Relaxed surfaces of Ba2LiReO6 (Fm-3m)

Miller indices refer to the conventional cell with roughly a = 8.1 Å. A slab's termination, or an adsorbate's site, needn't be the most stable one. Unless it was free, the lattice is the bulk crystal's, which may come from another functional.

A (111) slab (12 Ba, 6 Li, 36 O and 6 Re atoms), relaxed in r2SCAN:
60
Lattice="5.7436 0 0 0 9.9482 0 0 0 29.8689" pbc="T T F"
Li 0 3.302 8.51
O 1.517 4.159 9.105
O 4.226 4.159 9.105
O 2.872 6.467 9.12
O 0 1.585 9.161
Ba 2.872 1.591 9.249
Ba 0 6.698 9.194
O 1.333 9.204 9.203
O 4.411 9.204 9.203
Re 2.872 4.966 10.139
Re 0 0.002 10.194
O 1.328 0.793 11.34
O 4.416 0.793 11.34
O 2.872 3.426 11.277
O 1.539 5.721 11.262
O 4.205 5.721 11.262
O 0 8.414 11.331
Ba 2.872 8.293 11.406
Ba 0 3.31 11.504
Li 2.872 1.64 12.6
Li 0 6.66 12.635
Ba 2.872 4.978 13.716
Ba 0 9.945 13.722
O 0 4.853 13.846
O 1.543 7.519 13.846
O 4.201 7.519 13.846
O 1.331 2.551 13.853
O 4.412 2.551 13.853
O 2.872 9.824 13.851
Re 0 3.316 14.934
Re 2.872 8.29 14.934
O 0 1.779 16.023
O 1.331 4.082 16.016
O 4.412 4.082 16.016
O 2.872 6.757 16.018
O 1.543 9.062 16.023
O 4.201 9.062 16.023
Ba 0 6.635 16.147
Ba 2.872 1.654 16.153
Li 0 9.92 17.234
Li 2.872 4.992 17.268
Ba 0 3.322 18.365
O 1.328 5.839 18.529
O 4.416 5.839 18.529
O 0 8.166 18.538
Ba 2.872 8.288 18.463
O 1.539 0.911 18.607
O 4.205 0.911 18.607
O 2.872 3.207 18.592
Re 2.872 1.667 19.73
Re 0 6.63 19.675
Ba 2.872 5.041 20.62
O 2.872 0.165 20.749
O 0 5.047 20.708
O 1.333 7.376 20.666
O 4.411 7.376 20.666
Ba 0 9.882 20.675
O 1.517 2.474 20.764
O 4.226 2.474 20.764
Li 0 3.33 21.359

A (110) slab (8 Ba, 4 Li, 24 O and 4 Re atoms), relaxed in r2SCAN:
40
Lattice="5.7436 0 0 0 8.1227 0 0 0 27.0749" pbc="T T F"
O 1.383 0 7.994
O 4.36 0 7.994
Re 0 0 9.112
O 0 1.886 9.291
Ba 2.872 1.863 9.344
O 0 6.237 9.291
Ba 2.872 6.26 9.344
Li 0 4.061 9.643
O 1.341 0 10.617
O 4.403 0 10.617
O 1.574 4.061 10.673
O 4.169 4.061 10.673
Li 2.872 0 12.068
Ba 0 1.943 12.07
O 2.872 2.184 12.079
Re 2.872 4.061 12.071
O 2.872 5.938 12.079
Ba 0 6.179 12.07
O 1.526 4.061 13.347
O 4.218 4.061 13.347
O 1.346 0 13.728
O 4.398 0 13.728
Re 0 0 15.004
O 0 1.877 14.996
Ba 2.872 2.118 15.005
Li 0 4.061 15.007
Ba 2.872 6.005 15.005
O 0 6.246 14.996
O 1.297 0 16.402
O 4.446 0 16.402
O 1.531 4.061 16.458
O 4.213 4.061 16.458
Li 2.872 0 17.432
Ba 0 2.198 17.731
Ba 0 5.924 17.731
O 2.872 2.175 17.784
O 2.872 5.947 17.784
Re 2.872 4.061 17.963
O 1.489 4.061 19.081
O 4.255 4.061 19.081

A (331) slab (12 Ba, 6 Li, 36 O and 6 Re atoms), relaxed in r2SCAN with the first 21 atoms held:
60
Lattice="5.7436 0 0 2.8718 12.5179 0 0 0 27.7059" pbc="T T F"
Li 2.872 1.977 11.989
O 1.542 6.235 12.352
O 4.202 6.235 12.352
Ba 0 0 12.455
O 5.744 12.372 12.49
Re 5.744 10.541 12.921
Ba 2.872 8.565 13.387
O 5.744 8.711 13.353
O 1.33 2.33 13.49
O 4.414 2.33 13.49
Li 5.744 6.588 13.853
O 4.414 10.846 14.215
O 7.073 10.846 14.215
Ba 2.872 4.612 14.319
O 5.744 4.466 14.353
Re 5.744 2.635 14.785
O 5.744 0.805 15.216
Ba 2.872 0.659 15.251
O 4.202 6.942 15.354
O 7.286 6.942 15.354
Li 2.872 11.2 15.716
O 1.387 0.903 8.018
O 4.357 0.903 8.018
O 5.744 3.01 8.848
Ba 2.872 3.158 8.842
Re 5.744 1.198 9.099
Ba 5.744 12.029 9.731
O 1.537 5.632 9.791
O 4.207 5.632 9.791
O 2.872 11.898 9.754
Li 2.872 10.042 10.503
O 1.348 1.547 10.567
O 4.396 1.547 10.567
Ba 5.744 7.689 10.707
O 2.872 7.814 10.675
Re 2.872 5.939 10.979
Ba 5.744 3.866 11.391
O 2.872 4.106 11.499
O 4.429 10.21 11.621
O 7.058 10.21 11.621
O 1.306 2.958 16.15
O 4.438 2.958 16.15
Ba 5.744 9.36 16.102
O 2.872 9.052 16.268
Re 2.872 7.22 16.679
Ba 5.744 5.376 16.916
O 2.872 5.384 17.074
Li 2.872 3.122 17.195
O 4.408 11.573 17.175
O 7.079 11.573 17.175
Ba 5.744 1.122 17.949
O 2.872 1.207 18.041
O 4.228 7.53 17.953
O 7.26 7.53 17.953
Re 5.744 11.923 18.61
Li 5.744 8.18 18.831
Ba 2.872 10.012 18.821
O 5.744 10.023 18.876
O 4.365 12.148 19.717
O 7.122 12.148 19.717

A (531) slab (16 Ba, 8 Li, 48 O and 8 Re atoms), relaxed in r2SCAN with the first 34 atoms held:
80
Lattice="9.9482 0 0 -1.658 9.8091 0 0 0 27.9538" pbc="T T F"
O 6.51 2.003 11.816
Ba 1.658 1.962 11.892
O 0.768 6.732 11.917
O 5.742 6.918 12.019
Re 0 5.045 12.235
O 4.206 3.171 12.452
O 9.181 3.358 12.553
Ba 8.29 8.128 12.579
O 3.439 8.086 12.655
Li 8.29 1.401 12.922
O 1.535 4.526 13.189
Ba 6.632 4.484 13.265
O 5.742 9.254 13.29
O 0.768 9.441 13.392
Re 4.974 7.567 13.608
O -0.768 5.694 13.825
O 4.206 5.88 13.926
O 0.123 0.799 14.028
Ba 4.974 0.841 13.952
Li 3.316 3.924 14.295
Ba 1.658 7.007 14.638
O 6.51 7.048 14.562
O 2.426 1.967 14.663
O 7.4 2.154 14.765
Re 1.658 0.28 14.981
O 4.206 8.216 15.198
Ba 0 3.363 15.325
O -0.768 8.402 15.299
O 5.097 3.322 15.401
Li 8.29 6.446 15.668
O 1.535 9.57 15.935
O 7.4 4.49 16.036
Ba 6.632 9.529 16.011
O 2.426 4.676 16.138
O -0.705 9.091 8.019
O 8.434 0.488 8.567
Ba 3.343 0.412 8.753
O 0.801 1.666 9.198
O 5.701 1.822 9.326
Li 1.66 3.286 9.335
Ba 0.233 6.956 9.345
Re 8.252 9.738 9.396
O 2.525 7.944 9.661
O 7.547 8.054 9.832
Ba 8.264 2.854 9.945
O 3.412 3.093 9.907
O 5.778 4.253 10.547
O -0.128 9.281 10.535
Ba 4.894 9.264 10.541
O 0.783 4.428 10.558
Li 6.804 6.239 10.556
Re 4.974 2.596 10.838
O 9.179 0.635 11.061
O 4.172 0.886 11.199
O 8.442 5.54 11.204
Ba 3.305 5.704 11.234
Li 1.672 8.751 11.597
Re 6.634 2.767 16.41
O 0.919 0.924 16.597
O 5.82 1.115 16.634
O 0.082 5.824 16.651
Ba 4.959 5.88 16.771
Li 3.416 8.817 16.914
O 8.196 2.266 17.277
Ba 3.342 2.462 17.302
O 2.342 7.025 17.339
O 7.428 7.284 17.578
Re 1.635 5.342 17.814
O 5.884 3.502 17.906
Ba -0.085 8.241 17.921
O 0.826 3.616 17.978
Li -0.1 1.778 18.069
O 5.083 8.291 18.067
O 3.13 4.808 18.626
Ba 8.223 4.932 18.614
O 7.705 9.561 18.861
O 0.673 6.018 19.18
Re 6.472 8.296 19.209
O 6.936 6.84 20.07
O 5.678 9.116 20.486

A (310) slab (16 Ba, 8 Li, 48 O and 8 Re atoms), relaxed in r2SCAN:
80
Lattice="8.1227 0 0 0 12.8431 0 0 0 25.9795" pbc="T T F"
O 0 7.631 6.818
O 4.061 12.387 8.071
Re 0 7.849 8.519
Ba 2.227 1.419 8.683
Ba 5.896 1.419 8.683
O 1.855 7.664 8.673
O 6.268 7.664 8.673
Li 4.061 8.009 8.739
O 4.061 3.167 8.937
O 0 3.168 9.23
O 0 9.498 9.22
O 4.061 9.833 9.225
Re 4.061 11.58 9.688
Ba 2.145 5.092 9.768
Ba 5.978 5.092 9.768
O 0 6.513 9.814
O 2.198 11.674 9.839
O 5.925 11.674 9.839
Li 0 11.545 9.998
O 0 0.802 10.333
O 4.061 0.562 10.479
O 4.061 7.043 10.536
Re 0 2.568 11.032
Li 4.061 2.604 11.009
O 1.881 2.579 11.058
O 6.241 2.579 11.058
Ba 2.087 9.085 11.057
Ba 6.036 9.085 11.057
O 0 4.327 11.648
O 4.061 10.978 11.585
O 4.061 4.657 11.728
O 0 10.894 11.872
Ba 2.085 0.008 12.33
Ba 6.037 0.008 12.33
O 2.183 6.427 12.293
Re 4.061 6.432 12.334
O 5.94 6.427 12.293
Li 0 6.285 12.46
O 0 1.888 12.766
O 4.061 8.192 12.981
O 0 8.504 12.998
O 4.061 1.965 13.213
Li 4.061 10.411 13.519
Ba 1.976 3.845 13.649
Ba 6.147 3.845 13.649
Re 0 10.264 13.645
O 1.879 10.269 13.687
O 6.244 10.269 13.687
O 4.061 5.802 14.107
O 0 12.039 14.252
O 4.061 12.37 14.332
O 0 5.718 14.395
O 2.18 1.273 14.921
Re 4.061 1.285 14.948
O 5.943 1.273 14.921
Ba 1.974 7.611 14.922
Ba 6.148 7.611 14.922
Li 0 1.249 14.971
O 0 9.653 15.444
O 0 3.291 15.5
O 4.061 3.051 15.646
Li 4.061 5.151 15.982
O 1.864 5.022 16.141
O 6.259 5.022 16.141
O 4.061 10.183 16.166
Ba 1.917 11.604 16.211
Ba 6.206 11.604 16.211
Re 0 5.116 16.292
O 4.061 0.685 16.749
O 0 6.863 16.754
O 4.061 7.198 16.76
O 0 0.686 17.042
Li 0 8.687 17.241
Ba 1.834 2.434 17.297
Ba 6.288 2.434 17.297
O 2.207 9.032 17.307
O 5.916 9.032 17.307
Re 4.061 8.847 17.46
O 0 4.309 17.908
O 4.061 9.066 19.162

A (210) slab (12 Ba, 6 Li, 36 O and 6 Re atoms), relaxed in r2SCAN:
60
Lattice="8.1227 0 0 -4.0614 9.0815 0 0 0 26.6978" pbc="T T F"
O -0.27 6.793 7.491
O 0.204 3.855 7.802
Ba 1.691 8.514 7.973
Re -0.067 5.403 8.565
O 4.338 1.21 8.837
O -1.903 5.292 8.792
O 1.698 5.926 8.822
O -0.109 0.802 8.925
Li 4.35 5.643 9.149
Ba 2.232 2.404 9.419
Ba 6.164 2.73 9.771
O 4.102 7.352 9.852
O -0.04 5.131 10.405
O 1.876 0.029 10.644
O 4.014 4.378 10.632
O 2.16 8.973 10.636
Re -4.035 9.056 10.556
Li 4.211 0.323 10.651
O -0.035 1.693 11.393
Ba 2.06 6.346 11.505
Ba -2.056 6.394 11.592
O 4.071 1.91 11.679
O 4.062 8.292 12.329
O 2.158 3.616 12.365
Re 4.018 3.63 12.397
O 5.915 3.672 12.369
Li 0.045 3.508 12.527
O 0.001 7.996 12.527
O 4.03 5.351 13.149
Ba 1.966 0.916 13.328
Ba 6.144 0.9 13.323
O 0.018 5.547 13.501
O 4.047 2.902 14.123
Li 4.003 7.39 14.123
O -0.014 2.605 14.322
O -1.867 7.226 14.281
Re 0.03 7.268 14.253
O 1.89 7.281 14.285
O -0.022 8.987 14.971
Ba 6.104 4.503 15.059
Ba 1.988 4.551 15.145
O 0.022 0.123 15.257
Li 3.899 1.493 16
O 6.234 1.787 16.007
O 1.889 1.924 16.014
O 0.034 6.519 16.019
Re -0.039 1.842 16.095
O 4.088 5.766 16.246
O -0.054 3.545 16.798
Ba -2.115 8.167 16.88
Ba 1.816 8.494 17.232
Li -0.302 5.255 17.502
O 0.096 1.014 17.726
O 3.771 0.606 17.813
O 2.35 4.971 17.828
O -2.171 5.606 17.859
Re 4.115 5.494 18.086
Ba 2.357 2.384 18.678
O 3.844 7.043 18.848
O 4.319 4.105 19.16
